Relaxed point defects in MgTiN2 (R-3m)

Each is one defect in a periodic cell, named by the atoms that it adds and removes. Nearby atoms may have rearranged, and its site needn't be the most stable one. Unless it was free, the lattice is the bulk crystal's, which may come from another functional.

Sc in place of one Mg atom (Mg48N98ScTi49, charge +1), relaxed in r2SCAN:
196
Lattice="10.5363 -6.0831 -4.9792 0 12.1663 -4.9792 10.5363 6.0831 4.9792" pbc="T T T"
N 10.538 4.347 -8.622
N 9.031 6.951 -8.622
N 12.039 6.952 -8.623
Ti 10.535 2.589 -7.463
Ti 7.511 7.831 -7.465
Ti 13.563 7.829 -7.464
Ti 9.012 5.206 -7.431
Ti 12.053 5.205 -7.428
Ti 10.539 7.846 -7.433
N 10.536 0.873 -6.324
N 9.031 3.478 -6.322
N 12.041 3.479 -6.322
N 7.53 6.082 -6.323
N 10.538 6.081 -6.314
N 13.545 6.083 -6.322
N 6.024 8.688 -6.324
N 9.033 8.688 -6.323
N 12.039 8.688 -6.322
N 15.048 8.688 -6.325
Mg 7.524 -0.867 -4.98
Mg 10.536 -0.866 -4.98
Mg 6.021 1.738 -4.98
Mg 9.031 1.738 -4.979
Mg 12.042 1.738 -4.979
Mg 4.516 4.345 -4.98
Mg 7.522 4.343 -4.974
Mg 10.536 4.344 -4.972
Mg 13.551 4.343 -4.973
Mg 3.012 6.949 -4.98
Mg 6.021 6.951 -4.98
Mg 9.032 6.952 -4.973
Mg 12.042 6.952 -4.973
Mg 15.052 6.951 -4.979
Mg 1.516 9.542 -4.979
Mg 4.519 9.557 -4.981
Mg 7.527 9.56 -4.98
Mg 10.536 9.564 -4.974
Mg 13.547 9.559 -4.98
Mg 16.555 9.558 -4.981
N 7.524 -2.607 -3.637
N 10.536 -2.605 -3.63
N 13.549 -2.607 -3.637
N 6.021 0.001 -3.638
N 9.031 0 -3.637
N 12.041 0 -3.637
N 15.051 0 -3.638
N 4.517 2.608 -3.638
N 7.527 2.606 -3.637
N 10.537 2.607 -3.637
N 13.546 2.607 -3.637
N 16.557 2.607 -3.638
N 3.011 5.214 -3.638
N 6.021 5.215 -3.637
N 9.031 5.213 -3.635
N 12.042 5.214 -3.635
N 15.052 5.214 -3.637
N 18.062 5.215 -3.638
N 1.504 7.82 -3.637
N 4.517 7.821 -3.637
N 7.526 7.821 -3.637
N 10.537 7.822 -3.636
N 13.547 7.821 -3.637
N 16.556 7.822 -3.637
N 19.569 7.82 -3.637
N 3.016 10.425 -3.63
N 6.022 10.428 -3.637
N 9.031 10.428 -3.637
N 12.043 10.428 -3.638
N 15.052 10.429 -3.637
N 18.059 10.426 -3.63
N 4.515 13.037 -3.637
N 7.526 13.035 -3.638
N 10.536 13.033 -3.638
N 13.546 13.035 -3.638
N 16.556 13.037 -3.637
Ti 6.024 -1.731 -2.491
Ti 9.033 -1.727 -2.491
Ti 12.041 -1.726 -2.492
Ti 15.049 -1.73 -2.492
Ti 4.525 0.876 -2.489
Ti 7.529 0.873 -2.491
Ti 10.538 0.875 -2.49
Ti 13.549 0.873 -2.491
Ti 16.554 0.876 -2.488
Ti 3.02 3.48 -2.489
Ti 6.025 3.48 -2.491
Ti 9.032 3.477 -2.491
Ti 12.04 3.477 -2.49
Ti 15.048 3.479 -2.491
Ti 18.053 3.475 -2.488
Ti 1.514 6.085 -2.49
Ti 4.518 6.085 -2.49
Ti 7.528 6.083 -2.491
Ti 10.536 6.083 -2.491
Ti 13.545 6.083 -2.49
Ti 16.556 6.082 -2.491
Ti 19.558 6.082 -2.491
Ti 3.02 8.69 -2.493
Ti 6.025 8.688 -2.49
Ti 9.032 8.689 -2.491
Ti 12.041 8.689 -2.491
Ti 15.048 8.686 -2.49
Ti 18.053 8.689 -2.492
Ti 4.52 11.29 -2.493
Ti 7.525 11.294 -2.49
Ti 10.535 11.291 -2.492
Ti 13.545 11.293 -2.491
Ti 16.548 11.291 -2.493
Ti 6.025 13.897 -2.489
Ti 9.032 13.893 -2.489
Ti 12.041 13.892 -2.489
Ti 15.049 13.897 -2.491
N 3.013 1.74 -1.351
N 18.056 1.742 -1.35
N 10.536 14.771 -1.351
N 4.517 -0.871 -1.344
N 7.527 -0.869 -1.343
N 10.537 -0.867 -1.344
N 13.546 -0.869 -1.344
N 16.557 -0.871 -1.344
N 6.02 1.738 -1.344
N 9.03 1.738 -1.344
N 12.042 1.738 -1.344
N 15.051 1.739 -1.344
N 1.504 4.347 -1.345
N 4.516 4.345 -1.344
N 7.526 4.345 -1.344
N 10.536 4.344 -1.346
N 13.547 4.345 -1.344
N 16.556 4.345 -1.344
N 19.569 4.346 -1.344
N 3.011 6.952 -1.343
N 6.021 6.952 -1.344
N 9.03 6.953 -1.346
N 12.042 6.953 -1.346
N 15.052 6.952 -1.344
N 18.062 6.952 -1.343
N 4.516 9.559 -1.343
N 7.526 9.559 -1.344
N 10.536 9.559 -1.344
N 13.546 9.56 -1.344
N 16.556 9.559 -1.344
N 6.022 12.166 -1.343
N 9.032 12.166 -1.344
N 12.042 12.166 -1.344
N 15.052 12.166 -1.343
N 7.524 14.773 -1.344
N 13.549 14.773 -1.344
Sc 0 0 -0.001
Mg 3.03 -0.001 0
Mg 6.024 0 -0.001
Mg 9.032 0 -0.001
Mg 12.041 0 -0.001
Mg 15.049 0 -0.002
Mg 18.042 0.001 -0.001
Mg 1.515 2.625 -0.001
Mg 4.518 2.609 -0.001
Mg 7.526 2.607 -0.002
Mg 10.536 2.602 -0.007
Mg 13.546 2.607 -0.001
Mg 16.554 2.609 0
Mg 19.556 2.624 -0.002
Mg 3.012 5.217 -0.001
Mg 6.02 5.215 -0.002
Mg 9.031 5.214 -0.008
Mg 12.041 5.214 -0.008
Mg 15.052 5.215 -0.001
Mg 4.516 7.821 -0.001
Mg 7.522 7.823 -0.007
Mg 10.537 7.823 -0.009
Mg 13.551 7.824 -0.007
Mg 6.021 10.428 -0.001
Mg 9.03 10.428 -0.002
Mg 12.042 10.428 -0.002
Mg 7.524 13.033 -0.001
Mg 10.536 13.032 -0.001
Mg 9.021 15.625 -0.001
N 6.024 3.478 1.343
N 9.033 3.478 1.341
N 12.039 3.479 1.342
N 15.049 3.478 1.343
N 7.528 6.083 1.341
N 10.534 6.086 1.333
N 13.543 6.084 1.342
N 9.032 8.688 1.341
N 12.042 8.688 1.341
N 10.536 11.293 1.343
Ti 9.022 6.959 2.446
Ti 7.51 4.337 2.482
Ti 10.537 4.319 2.451
Ti 13.562 4.336 2.484
Ti 12.063 6.963 2.45
Ti 10.536 9.578 2.482
N 9.033 5.216 3.641
N 12.041 5.214 3.641
N 10.535 7.819 3.641

One N vacancy (Mg20N39Ti20, charge +3), loosely relaxed in r2SCAN:
79
Lattice="-7.5259 -4.3451 4.9792 7.5259 -4.3451 4.9792 0 1.738 9.9585" pbc="T T T"
Mg -0.003 -0.002 0.03
Ti -1.681 -0.975 2.361
Ti 1.683 -0.972 2.361
N -4.52 -2.639 3.64
N 4.519 -2.641 3.643
N -1.48 -2.531 3.641
N 1.481 -2.536 3.637
Mg -1.499 -4.335 4.983
Mg 1.494 -4.337 4.983
Mg -3.008 -1.742 4.97
Mg 3.005 -1.743 4.971
Mg -0.003 -1.853 5.076
N -3.008 -3.5 6.328
N -0.001 -3.481 6.342
N 3.008 -3.503 6.329
N -1.513 -0.862 6.299
N 1.506 -0.862 6.29
N -6.055 -3.488 6.362
N 6.051 -3.485 6.362
Ti 0.004 -5.271 7.442
Ti -2.939 -5.152 7.471
Ti 2.932 -5.153 7.466
Ti -4.581 -2.619 7.461
Ti -1.49 -2.611 7.473
Ti 1.479 -2.609 7.468
Ti 4.577 -2.626 7.46
Ti -0.005 0.046 7.476
N -0.002 -6.951 8.608
N -4.562 -4.359 8.61
N 1.523 -4.35 8.613
N 4.561 -4.357 8.611
N -1.531 -4.347 8.614
N 0 -1.77 8.616
N -3.013 -1.722 8.608
N 3.01 -1.718 8.607
Mg -1.531 -6.077 9.939
Mg 1.528 -6.076 9.939
Mg -1.495 -0.898 9.932
Mg 1.491 -0.897 9.933
Mg -3.013 -3.47 9.958
Mg -0.002 -3.48 9.952
Mg 3.008 -3.472 9.958
Mg -5.896 -3.405 10.059
Mg 5.892 -3.405 10.056
N -3.017 -5.214 11.308
N -0.001 -5.212 11.264
N 3.013 -5.22 11.31
N -4.484 -2.559 11.311
N -1.506 -2.62 11.31
N 1.505 -2.622 11.312
N 4.478 -2.565 11.314
N -0.005 0.027 11.337
Ti -0.005 -6.736 12.325
Ti -4.52 -4.44 12.445
Ti 4.521 -4.433 12.443
Ti -1.531 -4.244 12.452
Ti 1.524 -4.246 12.454
Ti -3.091 -1.787 12.454
Ti 3.074 -1.784 12.46
Ti -0.005 -1.67 12.472
N -1.47 -6.137 13.599
N 1.466 -6.138 13.599
N -6.038 -3.478 13.589
N -2.992 -3.473 13.593
N -0.002 -3.461 13.594
N 2.984 -3.472 13.597
N 6.032 -3.484 13.587
Mg -2.997 -5.207 14.931
Mg -0.002 -5.238 14.929
Mg 2.994 -5.207 14.929
Mg -4.508 -2.608 14.92
Mg 4.504 -2.611 14.918
N -4.527 -4.351 16.245
N 4.521 -4.354 16.249
N -0.001 -6.99 16.253
N -1.506 -4.337 16.288
N 1.496 -4.332 16.289
Ti -1.529 -6.091 17.464
Ti 1.517 -6.104 17.476

One N vacancy (Mg20N39Ti20, charge +1), relaxed in r2SCAN:
79
Lattice="-7.5259 -4.3451 4.9792 7.5259 -4.3451 4.9792 0 1.738 9.9585" pbc="T T T"
Ti -1.626 -0.929 2.426
Ti 1.574 -0.91 2.394
N -4.523 -2.63 3.64
N -1.495 -2.576 3.635
N 1.49 -2.596 3.637
N 4.514 -2.627 3.64
Mg -1.501 -4.338 4.979
Mg 1.496 -4.343 4.981
Mg 7.516 -4.343 5.003
Mg 0.003 -1.752 4.992
Mg -3.012 -1.742 4.972
Mg 3.003 -1.745 4.968
N -6.038 -3.49 6.35
N -3.007 -3.492 6.322
N -0.009 -3.465 6.327
N 2.999 -3.494 6.323
N -1.509 -0.867 6.32
N 1.514 -0.875 6.317
N 6.029 -3.479 6.35
Ti -2.999 -5.172 7.478
Ti -0.028 -5.243 7.458
Ti 2.929 -5.173 7.474
Ti -4.541 -2.606 7.492
Ti -1.495 -2.602 7.454
Ti 1.492 -2.59 7.455
Ti 4.551 -2.617 7.478
Ti -0.015 0.035 7.49
N -0.007 -6.949 8.617
N -1.513 -4.354 8.616
N 1.523 -4.357 8.616
N 4.535 -4.351 8.612
N -4.518 -4.344 8.613
N 0.001 -1.751 8.619
N -3.013 -1.731 8.612
N 3.01 -1.725 8.615
Mg 1.497 -0.887 9.944
Mg -1.523 -6.083 9.951
Mg 1.517 -6.087 9.955
Mg -5.994 -3.465 9.974
Mg -3.011 -3.475 9.958
Mg 0.002 -3.474 9.954
Mg 3.016 -3.471 9.959
Mg 5.992 -3.463 9.983
Mg -1.497 -0.89 9.952
N -3.02 -5.212 11.302
N 0.001 -5.222 11.286
N 3.014 -5.212 11.302
N -4.511 -2.585 11.301
N -1.512 -2.625 11.301
N 1.51 -2.616 11.299
N 4.511 -2.601 11.304
N 0.008 0.015 11.325
Ti -0.007 -6.827 12.379
Ti -4.516 -4.398 12.437
Ti 4.511 -4.383 12.448
Ti -1.521 -4.277 12.447
Ti 1.528 -4.292 12.447
Ti -3.056 -1.76 12.441
Ti 3.04 -1.743 12.442
Ti 0.01 -1.698 12.484
N -1.492 -6.113 13.596
N 1.496 -6.108 13.595
N -6.031 -3.476 13.595
N -2.993 -3.476 13.598
N -0.001 -3.469 13.593
N 2.998 -3.48 13.596
N 6.027 -3.483 13.599
Mg -2.995 -5.213 14.93
Mg 0.004 -5.23 14.929
Mg 3 -5.213 14.94
Mg -4.508 -2.607 14.925
Mg 4.503 -2.613 14.928
N -0.003 -6.972 16.277
N 4.533 -4.358 16.264
N -4.519 -4.348 16.273
N -1.492 -4.347 16.281
N 1.504 -4.34 16.283
Ti -1.518 -6.082 17.435
Ti 1.505 -6.098 17.451

One Ti vacancy (Mg20N40Ti19, charge -4), loosely relaxed in r2SCAN:
79
Lattice="-7.5259 -4.3451 4.9792 7.5259 -4.3451 4.9792 0 1.738 9.9585" pbc="T T T"
Ti -1.478 -0.881 2.495
Ti 1.476 -0.859 2.477
N -4.482 -2.598 3.634
N -1.529 -2.592 3.627
N 1.514 -2.61 3.626
N 4.475 -2.588 3.637
N 0.003 -0.041 3.656
Mg -1.51 -4.309 4.979
Mg 1.513 -4.313 4.978
Mg -3.049 -1.725 4.97
Mg -0.001 -1.699 5.029
Mg 3.042 -1.729 4.968
N -5.997 -3.491 6.326
N -3.044 -3.484 6.315
N 3.051 -3.495 6.312
N 6.008 -3.473 6.327
N 0.001 -3.449 6.309
N -1.629 -0.937 6.266
N 1.628 -0.943 6.265
Ti -2.924 -5.216 7.467
Ti 0 -5.215 7.462
Ti 2.919 -5.211 7.459
Ti -4.494 -2.675 7.461
Ti 4.486 -2.675 7.46
Ti -1.448 -2.468 7.46
Ti 1.423 -2.474 7.469
N -0.002 -6.979 8.621
N -1.51 -4.406 8.623
N 1.511 -4.407 8.625
N -4.524 -4.31 8.613
N 4.519 -4.312 8.613
N -2.983 -1.735 8.624
N 2.988 -1.732 8.624
N 0.002 -1.887 8.675
Mg -1.456 -0.854 9.906
Mg 1.462 -0.854 9.907
Mg 0.001 1.701 9.905
Mg -1.514 -6.114 9.952
Mg 1.511 -6.119 9.951
Mg -6.068 -3.49 10.001
Mg -3.008 -3.465 9.952
Mg -0.001 -3.539 9.967
Mg 3.005 -3.463 9.954
Mg 6.062 -3.49 10
N 0 -5.269 11.283
N -2.985 -5.193 11.284
N 2.976 -5.192 11.28
N -4.541 -2.605 11.28
N -1.497 -2.625 11.294
N 1.489 -2.614 11.292
N 4.535 -2.607 11.281
N -0.001 0.041 11.274
Ti -0.025 -6.847 12.438
Ti -4.645 -4.35 12.44
Ti -1.624 -4.326 12.438
Ti 4.647 -4.332 12.448
Ti 0.026 -1.843 12.448
Ti -3.03 -1.667 12.448
Ti 3.04 -1.666 12.447
Ti 1.626 -4.358 12.451
N -1.489 -6.075 13.593
N 1.497 -6.064 13.591
N -2.974 -3.493 13.608
N 2.983 -3.493 13.604
N -5.9 -3.407 13.646
N 0 -3.421 13.606
N 5.9 -3.4 13.647
Mg -3.004 -5.224 14.93
Mg 0.001 -5.152 14.919
Mg 3.01 -5.223 14.932
Mg -4.477 -2.618 14.938
Mg 4.483 -2.615 14.939
N -0.002 -6.804 16.21
N -4.519 -4.378 16.271
N 4.526 -4.379 16.273
N -1.51 -4.284 16.263
N 1.51 -4.286 16.262
Ti -1.421 -6.218 17.419
Ti 1.45 -6.226 17.428

One interstitial N atom (Mg20N41Ti20, charge +1, atomic moments summing to 1.5 μB), loosely relaxed in r2SCAN:
81
Lattice="-7.5259 -4.3451 4.9792 7.5259 -4.3451 4.9792 0 1.738 9.9585" pbc="T T T"
Ti -1.64 -0.969 2.325
Ti 1.58 -0.923 2.444
N -1.554 -2.691 3.606
N -4.518 -2.625 3.631
N 1.51 -2.595 3.639
N 4.528 -2.616 3.636
N -0.4 -0.481 3.876
Mg -4.524 -4.333 4.979
Mg -3.002 -1.741 4.957
Mg 3.014 -1.748 4.986
Mg 0.01 -1.937 5.108
N -2.993 -3.485 6.315
N -0.001 -3.52 6.345
N 3.016 -3.494 6.316
N 6.043 -3.484 6.333
N -6.017 -3.445 6.291
N -1.522 -0.876 6.343
N 1.512 -0.887 6.326
Ti -0.007 -5.24 7.438
Ti -4.544 -2.549 7.447
Ti -3.015 -5.154 7.488
Ti 2.946 -5.164 7.469
Ti -1.531 -2.62 7.484
Ti 1.48 -2.585 7.502
Ti 4.533 -2.639 7.476
Ti 0.004 0.038 7.457
N -0.006 -6.949 8.606
N -4.483 -4.356 8.617
N 1.514 -4.353 8.614
N -1.515 -4.34 8.614
N 4.482 -4.34 8.589
N 0.015 -1.762 8.62
N -3.005 -1.732 8.611
N 3.01 -1.732 8.622
N -7.158 -3.876 8.686
Mg -1.528 -6.067 9.926
Mg 1.528 -6.074 9.921
Mg -1.493 -0.898 9.924
Mg -2.99 -3.467 9.965
Mg 0.007 -3.47 9.954
Mg 3.008 -3.47 9.964
Mg 5.957 -3.431 10.007
Mg 1.488 -0.869 9.957
Mg -5.845 -3.403 10.07
N 0.002 -5.175 11.246
N -3.017 -5.206 11.299
N 3.025 -5.207 11.281
N -4.488 -2.59 11.314
N -1.495 -2.624 11.292
N 1.522 -2.592 11.295
N 4.506 -2.587 11.297
N -0.02 0.018 11.301
Ti 0.002 -6.781 12.276
Ti 4.565 -4.352 12.431
Ti -4.506 -4.395 12.464
Ti -1.544 -4.32 12.451
Ti 1.549 -4.29 12.458
Ti -3.06 -1.766 12.476
Ti -0.053 -1.755 12.464
Ti 2.997 -1.763 12.45
N -1.491 -6.087 13.572
N 1.567 -5.998 13.551
N -6.03 -3.475 13.592
N -3.017 -3.503 13.601
N -0.004 -3.468 13.585
N 3.004 -3.452 13.594
N 6.02 -3.487 13.585
Mg -3.011 -5.212 14.945
Mg 0.016 -5.235 14.912
Mg 3.022 -5.194 14.931
Mg -7.523 -2.606 14.93
Mg -1.521 -2.644 14.942
Mg 1.509 -2.62 14.941
Mg 4.504 -2.596 14.902
N 4.497 -4.37 16.236
N 0.023 -6.972 16.272
N -1.497 -4.364 16.272
N -4.546 -4.313 16.285
N 1.495 -4.342 16.277
Ti 1.501 -6.089 17.447
Ti -1.535 -6.044 17.435

One interstitial N atom (Mg20N41Ti20, charge +3), loosely relaxed in r2SCAN:
81
Lattice="-7.5259 -4.3451 4.9792 7.5259 -4.3451 4.9792 0 1.738 9.9585" pbc="T T T"
Ti -1.665 -0.977 2.269
Ti 1.685 -0.949 2.353
N -4.512 -2.63 3.623
N -1.508 -2.616 3.603
N 1.495 -2.553 3.619
N 4.518 -2.622 3.639
N 0.235 0.181 3.611
N -0.661 -0.395 4.094
Mg -7.515 -4.336 4.983
Mg -2.991 -1.732 4.96
Mg 3.017 -1.738 4.969
Mg 0.071 -1.95 5.125
N -6.011 -3.46 6.307
N -2.995 -3.492 6.319
N 2.999 -3.497 6.323
N 6.037 -3.482 6.335
N 1.519 -0.87 6.306
N 0.002 -3.513 6.355
N -1.521 -0.873 6.375
Ti -0.004 -5.256 7.434
Ti -4.529 -2.593 7.435
Ti 2.937 -5.173 7.46
Ti -2.936 -5.149 7.471
Ti -1.48 -2.614 7.491
Ti 1.52 -2.612 7.499
Ti 4.581 -2.623 7.466
Ti 0.004 0.035 7.469
N -0.002 -6.949 8.609
N 1.535 -4.35 8.612
N -4.514 -4.347 8.59
N -1.518 -4.346 8.623
N 4.51 -4.339 8.593
N 0.009 -1.764 8.619
N -3.014 -1.727 8.615
N 3.013 -1.719 8.614
Mg -1.527 -6.07 9.937
Mg 1.54 -6.072 9.92
Mg 0.007 -3.471 9.95
Mg -1.489 -0.906 9.917
Mg 1.492 -0.885 9.932
Mg -3.003 -3.469 9.958
Mg 3.005 -3.463 9.967
Mg -5.891 -3.4 10.035
Mg 5.867 -3.305 10.105
N 0.006 -5.191 11.245
N -3.016 -5.208 11.301
N 3.026 -5.205 11.298
N -4.493 -2.579 11.299
N -1.503 -2.626 11.297
N 1.509 -2.614 11.302
N 4.47 -2.553 11.324
N -0.009 0.025 11.31
Ti 0.037 -6.734 12.297
Ti -4.518 -4.426 12.434
Ti -1.532 -4.261 12.443
Ti 1.546 -4.254 12.444
Ti 4.531 -4.407 12.465
Ti -3.078 -1.787 12.456
Ti 3.063 -1.772 12.462
Ti 0.003 -1.705 12.465
N -1.476 -6.109 13.577
N 1.497 -6.085 13.567
N -6.03 -3.473 13.586
N -2.992 -3.471 13.587
N 0.003 -3.458 13.585
N 2.99 -3.465 13.595
N 6.028 -3.474 13.587
Mg -3.006 -5.185 14.927
Mg 0.007 -5.226 14.914
Mg 3.001 -5.208 14.925
Mg -4.5 -2.594 14.906
Mg -1.5 -2.616 14.94
Mg 1.507 -2.623 14.938
Mg 4.495 -2.593 14.906
N 4.504 -4.361 16.214
N -4.507 -4.34 16.242
N 0.005 -6.969 16.267
N -1.494 -4.339 16.282
N 1.498 -4.333 16.283
Ti -1.511 -6.069 17.485
Ti 1.516 -6.105 17.459

One interstitial N atom (Mg20N41Ti20, charge -1), loosely relaxed in r2SCAN:
81
Lattice="-7.5259 -4.3451 4.9792 7.5259 -4.3451 4.9792 0 1.738 9.9585" pbc="T T T"
Ti -1.511 -0.799 2.426
Ti 1.401 -0.844 2.51
N -4.513 -2.569 3.626
N 4.507 -2.577 3.62
N 0.071 0.441 3.551
N -1.566 -2.79 3.651
N 1.558 -2.723 3.675
N -0.18 -0.824 3.836
Mg -4.535 -4.319 4.978
Mg 4.502 -4.315 4.953
Mg -2.963 -1.729 4.967
Mg 2.995 -1.727 4.988
Mg 0.067 -2.011 5.224
N -6.008 -3.409 6.243
N 5.984 -3.423 6.247
N -3.023 -3.457 6.331
N 3.001 -3.449 6.328
N 1.489 -0.879 6.332
N -0.01 -3.587 6.366
N -1.487 -0.899 6.356
Ti -4.497 -2.58 7.437
Ti 4.533 -2.591 7.438
Ti 3.019 -5.275 7.464
Ti -3.075 -5.233 7.487
Ti -0.044 -5.171 7.478
Ti -1.558 -2.597 7.519
Ti 1.603 -2.638 7.548
Ti 0.03 -0.066 7.454
N 0.002 -6.971 8.596
N -4.549 -4.345 8.624
N -1.502 -4.348 8.629
N 1.517 -4.337 8.627
N 4.57 -4.328 8.606
N -3.007 -1.767 8.628
N 3.006 -1.763 8.633
N -0.003 -1.718 8.63
Mg -1.517 -6.066 9.929
Mg 1.519 -6.052 9.921
Mg -3.009 -3.475 9.967
Mg 3.036 -3.476 9.964
Mg -5.971 -3.413 9.972
Mg 0.003 -3.442 9.97
Mg 6.022 -3.442 9.964
Mg -1.5 -0.839 9.957
Mg 1.495 -0.843 9.97
N -0.01 -5.142 11.24
N -3.006 -5.197 11.287
N 3.023 -5.19 11.281
N -4.521 -2.631 11.285
N -1.5 -2.563 11.288
N 1.514 -2.579 11.293
N 4.545 -2.628 11.282
N 0.005 0.064 11.257
Ti 0.063 -6.846 12.314
Ti -1.519 -4.387 12.442
Ti -4.518 -4.269 12.448
Ti 1.557 -4.322 12.436
Ti 4.542 -4.267 12.437
Ti -0.053 -1.783 12.505
Ti -2.96 -1.725 12.463
Ti 2.927 -1.686 12.453
N -1.539 -6 13.578
N 1.543 -6.004 13.552
N -6.012 -3.468 13.582
N -3.058 -3.493 13.597
N -0.002 -3.475 13.593
N 3.032 -3.491 13.591
N 6.002 -3.458 13.578
Mg -3.034 -5.215 14.938
Mg 0.004 -5.201 14.912
Mg 3.038 -5.217 14.924
Mg -1.549 -2.673 14.959
Mg 1.533 -2.666 14.951
N 0.01 -6.929 16.251
N 1.536 -4.361 16.271
N -4.53 -4.332 16.287
N -1.524 -4.349 16.279
N 4.506 -4.331 16.266
Ti -1.5 -6.067 17.408
Ti 1.467 -6.066 17.403
Mg -0.003 -6.931 19.877

One interstitial N atom (Mg20N41Ti20, charge +2, atomic moments summing to 0.8 μB), loosely relaxed in r2SCAN:
81
Lattice="-7.5259 -4.3451 4.9792 7.5259 -4.3451 4.9792 0 1.738 9.9585" pbc="T T T"
Mg 0 -0.001 0.005
Ti -1.667 -0.973 2.301
Ti 1.662 -0.956 2.386
N -1.55 -2.678 3.597
N -4.518 -2.631 3.636
N 1.491 -2.575 3.631
N 4.533 -2.617 3.634
N -0.374 -0.473 3.845
Mg -4.51 -4.333 4.969
Mg -3 -1.746 4.958
Mg 3.006 -1.748 4.972
Mg 0.009 -1.934 5.117
N -6.035 -3.467 6.331
N -2.985 -3.493 6.319
N 3.015 -3.497 6.318
N 6.038 -3.48 6.329
N -1.52 -0.866 6.323
N 1.513 -0.888 6.329
N -0.003 -3.516 6.35
Ti 0.015 -5.252 7.437
Ti -2.966 -5.165 7.483
Ti 2.94 -5.163 7.463
Ti -4.567 -2.556 7.463
Ti -1.524 -2.631 7.475
Ti 1.485 -2.587 7.498
Ti 4.54 -2.634 7.472
Ti 0.005 0.033 7.462
N -0.004 -6.949 8.611
N -4.528 -4.355 8.604
N 1.52 -4.358 8.614
N 4.519 -4.352 8.592
N -1.53 -4.337 8.614
N 0.017 -1.761 8.618
N -3.008 -1.726 8.609
N 3.021 -1.734 8.617
N -7.229 -3.838 8.77
Mg -1.534 -6.064 9.926
Mg 1.531 -6.075 9.924
Mg 0.009 -3.465 9.95
Mg -1.492 -0.905 9.921
Mg 1.492 -0.88 9.945
Mg -2.999 -3.466 9.964
Mg 3.009 -3.477 9.96
Mg 5.915 -3.403 10.05
Mg -5.838 -3.397 10.094
N 0.001 -5.171 11.236
N -3.024 -5.208 11.301
N 3.024 -5.213 11.285
N -4.486 -2.583 11.317
N -1.5 -2.631 11.289
N 1.531 -2.597 11.294
N 4.494 -2.577 11.306
N -0.021 0.019 11.313
Ti -0.017 -6.754 12.263
Ti 4.56 -4.389 12.448
Ti -1.532 -4.278 12.443
Ti 3.021 -1.796 12.439
Ti -4.496 -4.408 12.458
Ti 1.539 -4.288 12.453
Ti -3.067 -1.767 12.477
Ti -0.043 -1.72 12.472
N -1.474 -6.106 13.574
N 1.556 -5.999 13.553
N -6.035 -3.473 13.596
N -3.006 -3.501 13.596
N -0.007 -3.466 13.583
N 6.023 -3.489 13.583
N 2.999 -3.446 13.588
Mg -3.003 -5.21 14.938
Mg 0.013 -5.234 14.912
Mg 3.008 -5.192 14.931
Mg -1.514 -2.638 14.937
Mg 1.503 -2.614 14.937
Mg 4.499 -2.594 14.9
N 4.485 -4.372 16.223
N 0.021 -6.969 16.275
N -1.504 -4.353 16.281
N -4.528 -4.324 16.254
N 1.492 -4.332 16.282
Ti -1.531 -6.055 17.462
Ti 1.502 -6.106 17.465

N in place of one Mg atom (Mg19N41Ti20, charge +1), loosely relaxed in r2SCAN:
80
Lattice="-7.5259 -4.3451 4.9792 7.5259 -4.3451 4.9792 0 1.738 9.9585" pbc="T T T"
N 0.349 -0.197 0.582
Ti -1.609 -0.789 2.534
Ti 1.562 -0.901 2.669
N -4.518 -2.614 3.63
N -1.497 -2.586 3.594
N 1.506 -2.611 3.64
N 4.536 -2.602 3.64
N 0.013 0.003 3.628
Mg -1.537 -4.34 4.979
Mg 1.527 -4.335 4.981
Mg -3.033 -1.737 4.982
Mg -0.022 -1.727 4.977
Mg 3.052 -1.747 4.996
N -6.236 -3.749 6.145
N -3.053 -3.455 6.318
N 3.003 -3.461 6.322
N -0.03 -3.445 6.3
N -1.504 -0.861 6.301
N 1.522 -0.887 6.296
N 5.912 -3.415 6.423
Ti -1.438 -2.609 7.43
Ti 1.518 -2.536 7.444
Ti -3.004 -5.263 7.451
Ti -0.028 -5.191 7.474
Ti 2.896 -5.224 7.457
Ti 4.452 -2.632 7.477
Ti -0.025 0.044 7.49
Ti -4.354 -2.558 7.553
N -0.013 -6.9 8.525
N 1.51 -4.368 8.606
N -4.512 -4.343 8.624
N -1.481 -4.334 8.6
N 4.519 -4.339 8.637
N -3.027 -1.754 8.619
N -0.005 -1.714 8.611
N 2.984 -1.735 8.61
Mg 1.451 -6.171 9.931
Mg 2.974 -3.493 9.943
Mg -1.467 -0.803 9.933
Mg 1.538 -0.846 9.924
Mg -1.478 -6.126 9.96
Mg -2.974 -3.47 9.956
Mg 0.011 -3.474 9.952
Mg 6.023 -3.459 9.988
Mg -6.021 -3.449 9.966
N 0.121 0.328 11.126
N 0.004 -5.267 11.297
N 2.957 -5.278 11.285
N -2.984 -5.187 11.285
N -4.501 -2.588 11.271
N -1.462 -2.583 11.298
N 1.477 -2.576 11.293
N 4.471 -2.628 11.268
Ti 1.53 -4.459 12.415
Ti -4.524 -4.31 12.406
Ti -1.588 -4.342 12.422
Ti 4.533 -4.266 12.402
Ti 2.997 -1.778 12.416
Ti -3.009 -1.674 12.42
Ti -0.138 -6.911 12.489
Ti 0.004 -1.898 12.534
N -5.955 -3.491 13.487
N 5.966 -3.512 13.501
N -1.493 -6.06 13.617
N 1.497 -6.089 13.56
N -2.995 -3.492 13.574
N 3.013 -3.475 13.568
N -0.004 -3.445 13.601
Mg -3.012 -5.227 14.941
Mg 3.016 -5.19 14.94
Mg -4.498 -2.644 14.9
Mg 4.568 -2.605 14.928
Mg 0.004 -5.187 14.957
N 1.53 -4.304 16.248
N 0.006 -6.936 16.278
N -4.505 -4.341 16.285
N -1.522 -4.333 16.267
N 4.556 -4.335 16.266
Ti -1.445 -6.058 17.497
Ti 1.493 -6.132 17.455
